Relaxed surfaces of Ag2CdSiTe3S (Cm)

Miller indices refer to the conventional cell with roughly a = 8.7 Å, b = 8.8 Å, c = 7.5 Å, beta = 124.3°. A slab's termination, or an adsorbate's site, needn't be the most stable one. Unless it was free, the lattice is the bulk crystal's, which may come from another functional.

A (010) slab (6 Ag, 3 Cd, 3 S, 3 Si and 9 Te atoms), relaxed in r2SCAN+rVV10:
24
Lattice="7.3197 0 0 -2.6438 6.9707 0 0 0 26.9394" pbc="T T F"
Te 2.879 0.993 6.911
Ag 0.536 0.528 7.927
Te 1.522 4.491 8.708
Si 3.83 0.062 8.964
S 5.855 0.855 9.171
Cd -0.788 3.308 9.65
Ag 4.644 6.936 11.02
Te 2.598 0.725 11.08
Ag 1.911 3.45 11.231
Te 4.712 4.221 11.515
Te 6.403 1 13.47
Si -1.174 3.525 13.47
S 0.885 4.181 13.47
Cd 1.158 6.805 13.47
Te 4.712 4.221 15.424
Ag 1.911 3.45 15.708
Te 2.598 0.725 15.859
Ag 4.644 6.936 15.919
Cd -0.788 3.308 17.29
S 5.855 0.855 17.768
Si 3.83 0.062 17.975
Te 1.522 4.491 18.232
Ag 0.536 0.528 19.013
Te 2.879 0.993 20.028

A (11-2) slab (8 Ag, 4 Cd, 4 S, 4 Si and 12 Te atoms), relaxed in r2SCAN+rVV10 with the first 12 atoms held:
32
Lattice="6.0146 0 0 2.854 10.9472 0 0 0 27.2949" pbc="T T F"
Cd 7.275 8.009 11.229
Te 2.977 5.838 11.599
Te 2.616 1.52 12.335
Ag 1.227 3.9 12.399
Si 4.089 10.429 12.835
Te 5.63 8.562 13.418
Ag 4.509 6.114 13.877
S 5.875 4.122 14.463
Cd 4.263 2.063 14.568
Te 8.834 10.838 14.937
Te 2.458 6.521 15.673
Ag 7.084 8.9 15.738
Te 3.068 0.6 7.468
S 3.302 4.998 7.692
Ag 7.556 6.534 8.101
Cd 1.963 2.886 8.432
Te 5.438 7.73 9.018
Ag 4.335 10.621 9.356
Si 4.354 5.459 9.486
Ag 4.088 1.053 9.985
Te 5.726 3.417 10.083
S 2.764 10.195 11.155
Si 7.076 4.49 16.216
Te 2.453 2.444 16.7
Ag 1.032 0.169 17.568
S 5.659 9.215 17.796
Cd 4.125 6.876 17.946
Ag 4.553 2.733 18.311
Te 6.059 4.945 18.461
Si 7.376 9.408 18.98
Te 5.402 0.607 19.716
Te 2.483 7.598 20.114

A (221) slab (10 Ag, 5 Cd, 5 S, 5 Si and 15 Te atoms), relaxed in r2SCAN+rVV10 with the first 8 atoms held:
40
Lattice="6.0146 0 0 0.482 16.9802 0 0 0 23.348" pbc="T T F"
Ag 5.149 16.026 11.505
Si 4.404 3.479 11.633
S 3.187 5.226 11.592
Te 3.098 14.186 11.576
Te 3.135 1.337 11.65
Cd 4.745 11.891 11.701
Ag 4.554 7.296 11.751
Te 3.1 9.639 11.843
Te 2.828 1.328 6.622
S 3.409 9.664 6.967
Te 2.84 5.98 7.13
Te 2.995 14.106 7.295
Ag 3.801 3.529 7.797
Ag 4.253 11.797 7.912
Si 3.991 7.976 8.002
Cd 4.651 16.365 7.955
Ag 1.899 1.18 9.168
Ag 2.26 9.784 9.203
Te 5.988 7.947 9.449
Te 0.455 11.949 9.448
Si 1.706 14.159 9.418
S 0.646 16.018 9.513
Te 5.84 3.181 9.572
Cd 1.496 5.39 9.567
Te 5.866 3.728 13.701
S 0.397 11.752 13.718
Cd 1.26 1.338 13.761
Te 0.338 7.636 13.827
Si 1.476 9.894 13.822
Ag 2.281 5.43 14.001
Te 6.29 15.881 14.037
Ag 2.115 13.632 14.161
Ag 4.438 11.981 15.198
Ag 3.805 3.28 15.444
Si 4.293 16.185 15.44
Cd 4.085 7.437 15.511
S 2.871 0.976 15.872
Te 2.775 9.942 15.956
Te 3.458 14.177 16.521
Te 2.756 5.392 16.702

A (221) slab (16 Ag, 8 Cd, 8 S, 8 Si and 24 Te atoms), relaxed in r2SCAN+rVV10 with the first 22 atoms held:
64
Lattice="6.0146 0 0 0.482 16.9802 0 0 0 29.8053" pbc="T T F"
Ag 4.554 7.296 11.751
Te 3.1 9.639 11.843
Te 5.785 3.597 13.729
Ag 1.821 5.437 13.657
S 0.342 11.618 13.745
Te 0.29 7.728 13.803
Si 1.559 9.87 13.785
Cd 1.418 1.303 13.853
Ag 1.709 13.687 13.904
Te 6.269 16.03 13.996
Ag 4.991 11.829 15.81
S 3.03 1.029 15.897
Te 2.94 9.989 15.881
Si 4.729 16.261 15.938
Cd 4.587 7.694 16.005
Te 3.459 14.119 15.955
Ag 4.396 3.098 16.056
Te 2.942 5.441 16.148
Ag 1.664 1.24 17.962
S 6.199 7.42 18.049
Te 6.11 16.38 18.034
Si 1.401 5.672 18.09
Te 2.914 1.324 6.558
S 3.449 9.676 6.969
Te 2.864 5.998 7.067
Te 3 14.107 7.231
Ag 3.797 3.548 7.756
Ag 4.29 11.828 7.89
Cd 4.682 16.331 7.905
Si 4.021 7.972 7.981
Ag 1.781 1.111 9.007
Ag 2.271 9.769 9.187
Te 6.007 7.929 9.445
Te 0.501 11.95 9.41
Si 1.762 14.161 9.389
Te 5.839 3.2 9.531
Cd 1.54 5.379 9.509
S 0.645 15.994 9.499
Te 3 1.388 11.522
Te 3.146 14.188 11.534
Ag 5.121 16.15 11.483
Si 4.416 3.458 11.597
S 3.191 5.233 11.552
Cd 4.809 11.899 11.65
Te 0.137 3.5 18.113
Cd 1.745 14.045 18.196
Ag 1.612 9.473 18.31
Te 6.082 11.796 18.351
Cd 4.29 3.509 20.244
Te 2.869 5.894 20.159
S 3.426 13.928 20.212
Si 4.515 12.072 20.34
Te 3.373 9.813 20.357
Te 2.814 1.067 20.485
Ag 5.318 7.594 20.46
Ag 5.151 15.806 20.626
Ag 1.455 14.131 21.692
Si 0.821 1.37 21.903
Ag 0.816 5.447 21.908
Cd 1.073 9.625 22.004
S 5.899 3.143 22.343
Te 5.789 12.126 22.494
Te 0.472 16.347 22.991
Te 5.768 7.551 23.165
